Relaxed structures from a DFT study of CHCNCH adsorbed on Ir(111)

They can include metastable forms and reference structures, such as a clean host or a free molecule. Learned potentials proposed many of the starting structures, and made any amorphous part.

A slab (C3H2Ir96N), relaxed in rev-vdW-DF2 with the first 64 atoms held:
102
Lattice="10.9144 0 0 -5.4572 9.4522 0 0 0 27.5" pbc="T T F"
Ir 1.364 0.788 6
Ir 4.093 0.788 6
Ir 6.822 0.788 6
Ir 9.55 0.788 6
Ir 0 3.151 6
Ir 2.729 3.151 6
Ir 5.457 3.151 6
Ir 8.186 3.151 6
Ir -1.364 5.514 6
Ir 1.364 5.514 6
Ir 4.093 5.514 6
Ir 6.822 5.514 6
Ir -2.729 7.877 6
Ir 0 7.877 6
Ir 2.729 7.877 6
Ir 5.457 7.877 6
Ir 0 0 8.228
Ir 2.729 0 8.228
Ir 5.457 0 8.228
Ir 8.186 0 8.228
Ir -1.364 2.363 8.228
Ir 1.364 2.363 8.228
Ir 4.093 2.363 8.228
Ir 6.822 2.363 8.228
Ir -2.729 4.726 8.228
Ir 0 4.726 8.228
Ir 2.729 4.726 8.228
Ir 5.457 4.726 8.228
Ir -4.093 7.089 8.228
Ir -1.364 7.089 8.228
Ir 1.364 7.089 8.228
Ir 4.093 7.089 8.228
Ir 0 1.575 10.456
Ir 2.729 1.575 10.456
Ir 5.457 1.575 10.456
Ir 8.186 1.575 10.456
Ir -1.364 3.938 10.456
Ir 1.364 3.938 10.456
Ir 4.093 3.938 10.456
Ir 6.822 3.938 10.456
Ir -2.729 6.301 10.456
Ir 0 6.301 10.456
Ir 2.729 6.301 10.456
Ir 5.457 6.301 10.456
Ir -4.093 8.665 10.456
Ir -1.364 8.665 10.456
Ir 1.364 8.665 10.456
Ir 4.093 8.665 10.456
Ir 1.364 0.788 12.684
Ir 4.093 0.788 12.684
Ir 6.822 0.788 12.684
Ir 9.55 0.788 12.684
Ir 0 3.151 12.684
Ir 2.729 3.151 12.684
Ir 5.457 3.151 12.684
Ir 8.186 3.151 12.684
Ir -1.364 5.514 12.684
Ir 1.364 5.514 12.684
Ir 4.093 5.514 12.684
Ir 6.822 5.514 12.684
Ir -2.729 7.877 12.684
Ir 0 7.877 12.684
Ir 2.729 7.877 12.684
Ir 5.457 7.877 12.684
Ir -1.359 2.366 14.893
Ir 1.363 2.36 14.905
Ir 4.094 2.354 14.892
Ir 6.827 2.357 14.902
Ir -2.709 4.722 14.904
Ir -0.005 4.725 14.903
Ir 2.725 4.727 14.899
Ir 5.464 4.727 14.893
Ir -4.072 7.083 14.917
Ir -1.356 7.093 14.925
Ir 1.356 7.088 14.89
Ir 4.093 7.089 14.902
Ir -2.72 9.442 14.902
Ir -0.007 9.441 14.901
Ir 2.727 9.447 14.897
Ir -5.447 9.45 14.91
Ir -0.005 1.574 17.081
Ir 2.73 1.581 17.075
Ir 5.468 1.578 17.069
Ir 8.193 1.559 17.074
Ir 1.392 3.921 17.085
Ir 4.094 3.935 17.074
Ir 6.78 3.908 17.073
Ir 2.73 6.301 17.079
Ir 5.454 6.293 17.076
Ir -4.087 8.651 17.081
Ir 1.39 8.66 17.074
Ir 4.101 8.66 17.08
Ir -1.357 3.899 17.189
Ir -2.758 6.276 17.186
Ir 0.041 6.289 17.152
Ir -1.355 8.728 17.243
C -1.89 5.033 18.799
C -1.166 6.242 18.8
C -1.241 8.451 19.23
H -2.499 4.684 19.641
N -1.178 7.258 19.728
H -1.249 9.302 19.925

A slab (C3H2Ir96N), relaxed in rev-vdW-DF2 with the first 64 atoms held:
102
Lattice="10.9144 0 0 -5.4572 9.4522 0 0 0 27.5" pbc="T T F"
Ir 1.364 0.788 6
Ir 4.093 0.788 6
Ir 6.822 0.788 6
Ir 9.55 0.788 6
Ir 0 3.151 6
Ir 2.729 3.151 6
Ir 5.457 3.151 6
Ir 8.186 3.151 6
Ir -1.364 5.514 6
Ir 1.364 5.514 6
Ir 4.093 5.514 6
Ir 6.822 5.514 6
Ir -2.729 7.877 6
Ir 0 7.877 6
Ir 2.729 7.877 6
Ir 5.457 7.877 6
Ir 0 0 8.228
Ir 2.729 0 8.228
Ir 5.457 0 8.228
Ir 8.186 0 8.228
Ir -1.364 2.363 8.228
Ir 1.364 2.363 8.228
Ir 4.093 2.363 8.228
Ir 6.822 2.363 8.228
Ir -2.729 4.726 8.228
Ir 0 4.726 8.228
Ir 2.729 4.726 8.228
Ir 5.457 4.726 8.228
Ir -4.093 7.089 8.228
Ir -1.364 7.089 8.228
Ir 1.364 7.089 8.228
Ir 4.093 7.089 8.228
Ir 0 1.575 10.456
Ir 2.729 1.575 10.456
Ir 5.457 1.575 10.456
Ir 8.186 1.575 10.456
Ir -1.364 3.938 10.456
Ir 1.364 3.938 10.456
Ir 4.093 3.938 10.456
Ir 6.822 3.938 10.456
Ir -2.729 6.301 10.456
Ir 0 6.301 10.456
Ir 2.729 6.301 10.456
Ir 5.457 6.301 10.456
Ir -4.093 8.665 10.456
Ir -1.364 8.665 10.456
Ir 1.364 8.665 10.456
Ir 4.093 8.665 10.456
Ir 1.364 0.788 12.684
Ir 4.093 0.788 12.684
Ir 6.822 0.788 12.684
Ir 9.55 0.788 12.684
Ir 0 3.151 12.684
Ir 2.729 3.151 12.684
Ir 5.457 3.151 12.684
Ir 8.186 3.151 12.684
Ir -1.364 5.514 12.684
Ir 1.364 5.514 12.684
Ir 4.093 5.514 12.684
Ir 6.822 5.514 12.684
Ir -2.729 7.877 12.684
Ir 0 7.877 12.684
Ir 2.729 7.877 12.684
Ir 5.457 7.877 12.684
Ir -1.349 2.36 14.894
Ir 1.367 2.354 14.911
Ir 4.088 2.358 14.898
Ir 6.825 2.355 14.896
Ir -2.716 4.725 14.889
Ir 2.733 4.735 14.908
Ir 5.458 4.721 14.893
Ir 0.013 4.76 14.949
Ir -4.09 7.093 14.905
Ir -1.356 7.096 14.908
Ir 1.368 7.094 14.891
Ir 4.091 7.092 14.912
Ir -2.724 9.441 14.91
Ir -0.023 9.438 14.887
Ir 2.755 9.445 14.877
Ir 5.451 9.438 14.907
Ir 1.386 8.827 17.029
Ir 0.002 1.538 17.084
Ir 2.753 1.539 17.086
Ir 5.449 1.599 17.079
Ir 8.222 1.602 17.078
Ir -1.35 3.91 17.076
Ir 1.389 3.899 17.08
Ir 4.1 3.924 17.078
Ir 6.837 3.917 17.076
Ir -2.757 6.266 17.066
Ir 5.513 6.263 17.079
Ir -4.085 8.646 17.087
Ir -0.013 6.205 17.236
Ir 2.789 6.257 17.151
Ir -1.319 8.657 17.236
Ir 4.1 8.635 17.265
C 1.694 7.678 18.606
C -0.676 7.527 18.836
C 3.101 7.574 18.796
N 0.581 7.132 19.241
H -1.45 7.204 19.544
H 3.6 7.266 19.72
